Relaxed structures: Fm-3m TiN(100) on R3c LiTaO3(11-20)

9 cells of TiN(100) on 2 of LiTaO3(11-20), with [011] along [1-100]; the film is strained by +2.1% and −1.4% in the plane and +0.1% along its normal. The learned potential PET-MAD placed the film on the substrate, for up to three pairs of terminations. DFT then relaxed up to 6 Å on each side of the interface, with the rest of the substrate held and the rest of the film rigid, and the same atoms of each slab alone.

The interface (32 Li, 54 N, 96 O, 32 Ta and 54 Ti atoms), relaxed in r2SCAN+rVV10:
268
Lattice="-4.7931 7.4462 0 -6.1141 -7.4462 0 0 0 46.08" pbc="T T F"
O -9.448 1.001 6.973
O -3.995 1.001 6.973
O -7.884 -2.128 7.08
O -2.43 -2.128 7.08
O -5.991 -4.053 7.206
O -5.331 3.393 7.206
Li -3.485 -3.757 7.678
Li -8.278 -0.275 7.662
Li -2.824 -0.275 7.662
Li -2.825 3.689 7.678
Ta -6.071 -5.874 7.886
Ta -5.411 1.573 7.886
Ta -6.32 -2.275 7.99
O -6.127 -0.313 8.033
O -0.673 -0.313 8.033
Ta -5.66 5.171 7.99
O -7.405 2.045 8.741
O -1.951 2.045 8.741
O -4.455 -2.614 8.916
O -3.794 4.832 8.916
O -5.363 -5.558 9.573
O -7.096 -2.736 9.621
O -4.702 1.888 9.573
O -6.435 4.71 9.621
O -8.664 -0.296 9.784
O -3.211 -0.296 9.784
Ta -8.801 -2.087 10.445
Ta -3.348 -2.087 10.445
Ta -8.25 1.63 10.364
Ta -2.797 1.63 10.364
Li -5.681 -3.799 10.529
Li -5.02 3.647 10.529
Li -10.732 0.107 10.598
Li -5.278 0.107 10.598
O -3.611 -4.04 11.081
O -2.951 3.407 11.081
O -5.047 -1.694 11.386
O -6.809 1.019 11.423
O -1.355 1.019 11.423
O -4.386 5.752 11.386
O -9.584 1.058 12.004
O -4.13 1.058 12.004
O -7.788 -1.761 12.101
O -2.334 -1.761 12.101
O -6.329 -4.015 12.364
O -5.669 3.431 12.364
Ta -6.311 -5.818 13.018
Li -8.477 -3.702 13.018
Ta -5.981 -2.094 13.018
Li -8.147 0.021 13.018
Li -2.694 0.021 13.018
Ta -5.65 1.629 13.018
Li -7.817 3.745 13.018
Ta -5.32 5.352 13.018
O -5.999 -0.292 13.671
O -0.545 -0.292 13.671
O -7.463 1.983 13.926
O -2.01 1.983 13.926
O -4.454 -2.692 14.012
O -3.794 4.754 14.012
O -7.181 -2.692 14.58
O -6.521 4.754 14.58
O -5.397 -5.463 14.665
O -4.737 1.983 14.665
O -8.726 -0.292 14.921
O -3.272 -0.292 14.921
Li -5.751 -3.702 15.574
Ta -8.707 -2.095 15.574
Ta -3.254 -2.095 15.574
Li -10.874 0.021 15.574
Li -5.42 0.021 15.574
Ta -8.377 1.629 15.574
Ta -2.924 1.629 15.574
Li -5.09 3.745 15.574
O -3.602 -4.015 16.227
O -2.942 3.431 16.227
O -5.067 -1.74 16.483
O -4.406 5.706 16.483
O -6.851 1.031 16.568
O -1.397 1.031 16.568
O -9.578 1.031 17.136
O -4.124 1.031 17.136
O -7.794 -1.74 17.222
O -2.34 -1.74 17.222
O -6.329 -4.015 17.477
O -5.669 3.431 17.477
Ta -6.311 -5.818 18.13
Li -8.477 -3.702 18.13
Ta -5.981 -2.094 18.13
Li -8.147 0.021 18.13
Li -2.694 0.021 18.13
Ta -5.65 1.629 18.13
Li -7.817 3.745 18.13
Ta -5.32 5.352 18.13
O -5.999 -0.292 18.784
O -0.545 -0.292 18.784
O -7.463 1.983 19.039
O -2.01 1.983 19.039
O -4.454 -2.692 19.125
O -3.794 4.754 19.125
O -7.181 -2.692 19.692
O -6.521 4.754 19.692
O -5.397 -5.463 19.778
O -4.737 1.983 19.778
O -8.726 -0.292 20.033
O -3.272 -0.292 20.033
Li -5.751 -3.702 20.687
Ta -8.707 -2.095 20.687
Ta -3.254 -2.095 20.687
Li -10.874 0.021 20.687
Li -5.42 0.021 20.687
Ta -8.377 1.629 20.687
Ta -2.924 1.629 20.687
Li -5.09 3.745 20.687
O -3.602 -4.015 21.34
O -2.942 3.431 21.34
O -4.406 5.748 21.547
O -5.045 -1.737 21.63
O -1.422 0.968 21.652
O -6.885 1.087 21.766
O -7.719 -1.703 22.234
O -9.664 1.039 22.208
O -4.1 1.066 22.288
O -2.423 -1.836 22.411
O -5.717 3.439 22.642
O -6.257 -4.005 22.653
Li -8.183 -0.028 22.97
Ta -5.288 5.362 23.122
Ta -6.479 -5.805 23.209
Li -3.133 -3.632 23.181
Ta -5.954 -2.079 23.313
Li -2.701 -0.013 23.282
Ta -5.549 1.643 23.368
Li -2.552 3.786 23.64
O -0.794 -0.36 23.88
O -5.969 -0.235 23.931
O -2.032 1.964 24.268
O -7.375 2.244 24.273
O -4.113 4.711 24.329
O -4.401 -2.518 24.393
O -7.338 -2.597 24.619
O -8.672 -0.279 24.738
O -5.447 -5.697 24.807
O -4.628 1.894 25.022
Ta -8.484 1.543 25.532
Li -0.176 -0.123 25.644
Li -5.523 0.099 26.038
Ta -8.115 -1.608 26.101
Li -6.357 -4.236 26.16
Ta -2.866 1.757 26.211
Li -4.749 4.459 26.162
O -3.516 -0.243 26.282
Ta -3.818 -2.258 26.359
O -6.794 4.778 26.351
O -4.276 -4.302 26.52
O -2.525 3.759 26.483
O -5.976 -1.871 26.57
O -9.97 -1.307 26.602
O -7.41 0.363 26.62
O -1.053 1.284 26.562
N -3.909 -2.363 28.412
N -8.059 -1.588 28.403
N -2.99 1.77 28.362
N -6.485 -4.049 28.518
Ti -3.416 -0.271 28.525
N -9.675 0.923 28.506
Ti -0.852 1.32 28.515
N -7.098 2.579 28.538
N -4.572 4.213 28.512
Ti -6.556 4.64 28.535
Ti -4.093 6.323 28.534
Ti -4.414 -4.542 28.584
Ti -6.03 -1.944 28.561
N -1.348 -0.737 28.553
N -5.497 0.118 28.566
Ti -7.557 0.556 28.637
Ti -2.476 3.802 28.56
Ti -5.096 2.156 28.657
Ti -2.929 1.751 30.548
N -6.962 -6.113 30.619
N -4.41 -4.458 30.622
Ti -6.478 -4.031 30.638
Ti -3.922 -2.368 30.58
N -6.004 -1.975 30.617
Ti -8.079 -1.583 30.635
N -10.163 -1.144 30.61
N -3.423 -0.309 30.614
N -7.6 0.51 30.649
Ti -9.699 0.917 30.645
N -5.026 2.164 30.62
N -2.461 3.815 30.615
Ti -4.546 4.253 30.647
N -6.626 4.652 30.598
Ti -1.348 -0.747 30.652
Ti -5.504 0.072 30.667
Ti -7.131 2.602 30.668
Ti -6.975 -6.107 32.715
Ti -4.402 -4.462 32.704
N -3.911 -2.38 32.732
Ti -5.995 -1.969 32.705
N -8.086 -1.562 32.748
Ti -10.169 -1.135 32.709
Ti -3.421 -0.311 32.721
Ti -7.598 0.512 32.713
N -2.944 1.749 32.731
Ti -5.029 2.158 32.718
Ti -2.459 3.815 32.698
Ti -6.626 4.647 32.706
N -6.489 -4.039 32.751
N -1.347 -0.732 32.751
N -5.511 0.094 32.76
N -9.685 0.923 32.76
N -7.11 2.58 32.761
N -4.54 4.234 32.753
N -6.971 -6.108 34.823
N -4.401 -4.454 34.823
N -8.569 -3.626 34.823
N -5.998 -1.972 34.823
N -10.167 -1.144 34.823
N -3.428 -0.317 34.823
N -7.596 0.511 34.823
N -5.025 2.165 34.823
N -6.623 4.647 34.823
Ti -6.487 -4.04 34.852
Ti -3.917 -2.385 34.852
Ti -8.085 -1.558 34.852
Ti -1.346 -0.731 34.852
Ti -5.514 0.097 34.852
Ti -9.683 0.924 34.852
Ti -2.944 1.752 34.852
Ti -7.112 2.579 34.852
Ti -4.541 4.234 34.852
Ti -4.403 -4.456 36.93
N -6.485 -4.042 36.95
N -3.915 -2.387 36.95
Ti -6 -1.973 36.93
N -8.083 -1.559 36.95
N -1.344 -0.732 36.95
Ti -3.43 -0.319 36.93
N -5.512 0.095 36.95
Ti -7.598 0.509 36.93
N -9.681 0.923 36.95
Ti -0.859 1.336 36.93
N -2.942 1.75 36.95
Ti -5.028 2.163 36.93
N -7.11 2.577 36.95
Ti -2.457 3.818 36.93
N -4.54 4.232 36.95
Ti -6.625 4.645 36.93
Ti -4.055 6.3 36.93
Ti -6.485 -4.042 38.926
Ti -3.914 -2.388 38.926
Ti -8.083 -1.56 38.926
Ti -1.344 -0.733 38.926
Ti -5.512 0.094 38.926
Ti -9.68 0.922 38.926
Ti -2.942 1.749 38.926
Ti -7.11 2.576 38.926
Ti -4.539 4.231 38.926
N -6.97 -6.108 39.103
N -4.399 -4.453 39.103
N -8.568 -3.626 39.103
N -5.997 -1.971 39.103
N -10.165 -1.144 39.103
N -3.426 -0.317 39.103
N -7.595 0.511 39.103
N -5.024 2.165 39.103
N -6.622 4.648 39.103

The strained slab of Fm-3m TiN(100) alone (54 N and 54 Ti atoms), relaxed in r2SCAN+rVV10:
108
Lattice="-4.7931 7.4462 0 -6.1141 -7.4462 0 0 0 24" pbc="T T F"
N -6.62 -4.006 6.69
N -4.049 -2.352 6.689
N -8.218 -1.524 6.689
N -1.479 -0.697 6.689
N -5.647 0.131 6.689
N -9.815 0.958 6.689
N -3.076 1.785 6.689
N -7.245 2.613 6.689
N -4.674 4.267 6.689
Ti -4.536 -4.42 6.859
Ti -6.133 -1.938 6.859
Ti -3.563 -0.283 6.859
Ti -7.731 0.544 6.859
Ti -0.992 1.371 6.859
Ti -5.161 2.199 6.859
Ti -2.59 3.853 6.859
Ti -6.758 4.681 6.859
Ti -4.188 6.335 6.859
N -4.535 -4.42 8.832
N -6.133 -1.937 8.831
N -3.563 -0.283 8.831
N -7.731 0.545 8.831
N -0.992 1.372 8.832
N -5.16 2.199 8.832
N -2.59 3.854 8.832
N -6.758 4.681 8.831
N -4.188 6.336 8.831
Ti -6.62 -4.006 8.874
Ti -4.049 -2.351 8.874
Ti -8.217 -1.524 8.874
Ti -1.479 -0.697 8.874
Ti -5.647 0.131 8.874
Ti -9.815 0.958 8.874
Ti -3.076 1.786 8.874
Ti -7.245 2.613 8.874
Ti -4.674 4.268 8.874
Ti -4.535 -4.42 10.926
Ti -6.133 -1.937 10.926
Ti -3.563 -0.283 10.926
Ti -7.731 0.545 10.926
Ti -0.992 1.372 10.926
Ti -5.16 2.199 10.926
Ti -2.59 3.854 10.926
Ti -6.758 4.682 10.926
Ti -4.187 6.336 10.926
N -6.619 -4.005 10.978
N -4.049 -2.351 10.978
N -8.217 -1.524 10.978
N -1.478 -0.696 10.978
N -5.647 0.131 10.978
N -9.815 0.958 10.978
N -3.076 1.786 10.978
N -7.244 2.613 10.978
N -4.674 4.268 10.978
N -4.534 -4.419 13.042
N -6.131 -1.937 13.042
N -3.561 -0.282 13.042
N -7.729 0.545 13.042
N -0.99 1.373 13.042
N -5.159 2.2 13.042
N -2.588 3.855 13.042
N -6.756 4.682 13.042
N -4.186 6.337 13.042
Ti -6.62 -4.005 13.071
Ti -4.05 -2.35 13.071
Ti -8.218 -1.523 13.071
Ti -1.479 -0.696 13.071
Ti -5.647 0.132 13.071
Ti -9.816 0.959 13.071
Ti -3.077 1.786 13.071
Ti -7.245 2.614 13.071
Ti -4.675 4.268 13.071
Ti -4.536 -4.421 15.149
Ti -6.134 -1.939 15.149
Ti -3.563 -0.284 15.149
Ti -7.731 0.543 15.149
Ti -0.993 1.371 15.149
Ti -5.161 2.198 15.149
Ti -2.59 3.853 15.149
Ti -6.759 4.68 15.149
Ti -4.188 6.335 15.149
N -6.619 -4.007 15.168
N -4.048 -2.352 15.168
N -8.216 -1.525 15.168
N -1.477 -0.697 15.168
N -5.646 0.13 15.168
N -9.814 0.957 15.168
N -3.075 1.785 15.168
N -7.243 2.612 15.168
N -4.673 4.267 15.168
Ti -6.618 -4.008 17.145
Ti -4.048 -2.353 17.145
Ti -8.216 -1.526 17.145
Ti -1.477 -0.698 17.145
Ti -5.645 0.129 17.145
Ti -9.814 0.956 17.145
Ti -3.075 1.784 17.145
Ti -7.243 2.611 17.145
Ti -4.673 4.266 17.145
N -4.532 -4.419 17.322
N -6.13 -1.936 17.322
N -3.559 -0.282 17.322
N -7.728 0.546 17.322
N -0.989 1.373 17.322
N -5.157 2.2 17.322
N -2.587 3.855 17.322
N -6.755 4.682 17.322
N -4.184 6.337 17.322

The interface (32 Li, 54 N, 96 O, 32 Ta and 54 Ti atoms), relaxed in r2SCAN+rVV10:
268
Lattice="-4.7931 7.4462 0 -6.1141 -7.4462 0 0 0 46.08" pbc="T T F"
O -4.386 -2.174 6.649
O -3.725 5.272 6.649
O -9.509 1.202 7.141
O -4.055 1.202 7.141
O -6.535 -3.993 7.363
O -5.874 3.453 7.363
Ta -5.689 -2.238 7.82
Ta -5.029 5.208 7.82
Ta -6.189 -5.823 8.027
O -6.241 -0.312 7.956
O -0.787 -0.312 7.956
Ta -5.529 1.623 8.027
Li -8.445 -3.738 8.099
Li -8.206 0.148 8.059
Li -2.752 0.148 8.059
Li -7.785 3.708 8.099
O -7.508 1.908 8.95
O -2.054 1.908 8.95
O -4.548 -2.78 9.193
O -3.887 4.666 9.193
O -7.268 -2.586 9.506
O -6.608 4.86 9.506
O -5.458 -5.52 9.718
O -4.797 1.926 9.718
O -8.823 -0.293 9.954
O -3.37 -0.293 9.954
Li -5.809 -3.626 10.574
Ta -8.673 -2.092 10.618
Ta -3.219 -2.092 10.618
Ta -8.343 1.626 10.611
Ta -2.889 1.626 10.611
Li -5.148 3.82 10.574
Li -10.758 0.046 10.794
Li -5.304 0.046 10.794
O -3.566 -4.036 11.264
O -2.906 3.411 11.264
O -5.083 -1.743 11.556
O -6.853 0.999 11.612
O -1.4 0.999 11.612
O -4.422 5.703 11.556
O -9.596 1.03 12.179
O -4.142 1.03 12.179
O -7.796 -1.743 12.269
O -2.342 -1.743 12.269
O -6.329 -4.015 12.535
O -5.669 3.431 12.535
Ta -6.311 -5.818 13.188
Li -8.477 -3.702 13.188
Ta -5.981 -2.094 13.188
Li -8.147 0.021 13.188
Li -2.694 0.021 13.188
Ta -5.65 1.629 13.188
Li -7.817 3.745 13.188
Ta -5.32 5.352 13.188
O -5.999 -0.292 13.841
O -0.545 -0.292 13.841
O -7.463 1.983 14.097
O -2.01 1.983 14.097
O -4.454 -2.692 14.182
O -3.794 4.754 14.182
O -5.397 -5.463 14.836
O -7.181 -2.692 14.75
O -4.737 1.983 14.836
O -6.521 4.754 14.75
O -8.726 -0.292 15.091
O -3.272 -0.292 15.091
Li -5.751 -3.702 15.745
Ta -8.707 -2.095 15.745
Ta -3.254 -2.095 15.745
Li -10.874 0.021 15.745
Li -5.42 0.021 15.745
Ta -8.377 1.629 15.745
Ta -2.924 1.629 15.745
Li -5.09 3.745 15.745
O -3.602 -4.015 16.398
O -2.942 3.431 16.398
O -5.067 -1.74 16.653
O -6.851 1.031 16.739
O -1.397 1.031 16.739
O -4.406 5.706 16.653
O -9.578 1.031 17.306
O -4.124 1.031 17.306
O -7.794 -1.74 17.392
O -2.34 -1.74 17.392
O -6.329 -4.015 17.647
O -5.669 3.431 17.647
Ta -6.311 -5.818 18.301
Li -8.477 -3.702 18.301
Ta -5.981 -2.094 18.301
Li -8.147 0.021 18.301
Li -2.694 0.021 18.301
Ta -5.65 1.629 18.301
Li -7.817 3.745 18.301
Ta -5.32 5.352 18.301
O -5.999 -0.292 18.954
O -0.545 -0.292 18.954
O -7.463 1.983 19.209
O -2.01 1.983 19.209
O -4.454 -2.692 19.295
O -3.794 4.754 19.295
O -5.397 -5.463 19.948
O -7.181 -2.692 19.863
O -4.737 1.983 19.948
O -6.521 4.754 19.863
O -8.726 -0.292 20.204
O -3.272 -0.292 20.204
Li -5.751 -3.702 20.857
Ta -8.707 -2.095 20.857
Ta -3.254 -2.095 20.857
Li -10.874 0.021 20.857
Li -5.42 0.021 20.857
Ta -8.377 1.629 20.857
Ta -2.924 1.629 20.857
Li -5.09 3.745 20.857
O -3.602 -4.015 21.511
O -2.942 3.431 21.511
O -5.06 -1.739 21.796
O -4.395 5.657 21.811
O -1.415 1.026 21.857
O -6.88 1.086 21.953
O -2.316 -1.637 22.376
O -9.611 1.021 22.409
O -7.752 -1.679 22.459
O -4.092 1.082 22.52
O -6.319 -4.022 22.805
O -5.781 3.374 22.943
Li -8.062 0.077 23.196
Ta -6.371 -5.846 23.389
Ta -5.99 -2.117 23.428
Li -2.621 -0.011 23.366
Ta -5.37 5.323 23.438
Li -3.086 -3.741 23.469
Ta -5.536 1.595 23.625
Li -2.549 3.869 23.841
O -0.645 -0.276 24.032
O -5.905 -0.3 24.126
O -1.975 1.981 24.524
O -4.609 -2.764 24.598
O -7.455 1.838 24.556
O -4.125 4.729 24.623
O -2.21 -2.337 24.693
O -7.335 -2.545 24.859
O -5.316 -5.621 24.979
O -4.579 1.872 25.314
Li -5.815 -3.846 25.867
Li -4.984 7.084 25.856
O -9.213 -0.513 26.006
Ta -8.53 1.41 26.014
Li -4.846 3.86 26.12
Ta -3.318 -2.322 26.196
Li -5.279 0.024 26.219
Ta -2.613 1.767 26.359
O -3.295 -0.367 26.506
Ta -7.734 -1.726 26.56
O -3.987 -4.256 26.744
O -2.402 3.707 26.732
O -5.754 -1.955 26.8
O -7.087 0.302 26.755
O -0.9 1.145 26.761
O -6.437 4.586 26.907
N -7.901 -1.632 28.627
N -9.445 0.895 28.642
N -2.8 1.7 28.591
Ti -6.737 -6.134 28.74
N -3.684 -2.387 28.684
Ti -4.181 -4.489 28.828
N -6.283 -4.085 28.772
Ti -8.403 -3.733 28.823
Ti -5.749 -2.021 28.797
N -1.117 -0.773 28.816
Ti -3.216 -0.352 28.825
N -5.286 0.078 28.815
Ti -7.322 0.527 28.84
N -6.873 2.529 28.821
N -4.344 4.197 28.785
Ti -6.374 4.592 28.817
Ti -10.031 -1.169 28.903
Ti -4.875 2.127 28.939
Ti -7.853 -1.613 30.82
Ti -2.711 1.718 30.833
N -6.748 -6.144 30.851
N -4.199 -4.487 30.87
Ti -6.275 -4.069 30.89
N -8.363 -3.665 30.874
Ti -3.709 -2.415 30.881
N -5.776 -2.016 30.874
N -9.956 -1.173 30.865
Ti -1.156 -0.765 30.917
N -3.221 -0.351 30.861
Ti -5.297 0.032 30.917
N -7.388 0.473 30.882
Ti -9.474 0.906 30.859
N -4.816 2.124 30.89
Ti -6.921 2.544 30.931
Ti -4.333 4.206 30.92
N -6.419 4.613 30.898
Ti -6.762 -6.139 32.964
Ti -4.191 -4.489 32.957
N -6.283 -4.077 33
Ti -8.366 -3.667 32.959
N -3.711 -2.418 33.005
Ti -5.799 -2.01 32.962
N -7.878 -1.595 32.986
Ti -9.965 -1.175 32.951
N -1.139 -0.765 33.01
Ti -3.212 -0.347 32.955
N -5.307 0.06 33.013
Ti -7.394 0.472 32.961
N -9.477 0.887 32.995
N -2.733 1.718 32.99
Ti -4.825 2.131 32.975
N -6.906 2.543 33.021
N -4.334 4.199 33.017
Ti -6.415 4.611 32.983
N -6.764 -6.143 35.077
N -4.194 -4.489 35.077
Ti -6.28 -4.075 35.105
N -8.362 -3.661 35.077
Ti -3.71 -2.42 35.105
N -5.792 -2.006 35.077
Ti -7.878 -1.593 35.105
N -9.96 -1.179 35.077
Ti -1.139 -0.765 35.105
N -3.221 -0.352 35.077
Ti -5.308 0.062 35.105
N -7.389 0.476 35.077
Ti -9.476 0.889 35.105
Ti -2.737 1.717 35.105
N -4.819 2.13 35.077
Ti -6.905 2.544 35.105
Ti -4.335 4.199 35.105
N -6.416 4.612 35.077
Ti -6.767 -6.145 37.184
Ti -4.196 -4.49 37.184
N -6.279 -4.076 37.203
Ti -8.364 -3.663 37.184
N -3.708 -2.422 37.203
Ti -5.794 -2.008 37.184
N -7.876 -1.594 37.203
Ti -9.962 -1.181 37.184
N -1.137 -0.767 37.203
Ti -3.223 -0.354 37.184
N -5.306 0.06 37.203
Ti -7.391 0.474 37.184
N -9.474 0.888 37.203
N -2.735 1.715 37.203
Ti -4.821 2.128 37.184
N -6.903 2.543 37.203
N -4.333 4.197 37.203
Ti -6.419 4.611 37.184
Ti -6.278 -4.077 39.18
Ti -3.708 -2.423 39.18
Ti -7.876 -1.595 39.18
Ti -1.137 -0.768 39.18
Ti -5.305 0.059 39.18
Ti -9.474 0.887 39.18
Ti -2.735 1.714 39.18
Ti -6.903 2.542 39.18
Ti -4.333 4.196 39.18
N -6.763 -6.143 39.357
N -4.192 -4.488 39.357
N -8.361 -3.661 39.357
N -5.79 -2.006 39.357
N -9.959 -1.179 39.357
N -3.22 -0.351 39.357
N -7.388 0.476 39.357
N -4.817 2.131 39.357
N -6.415 4.613 39.357
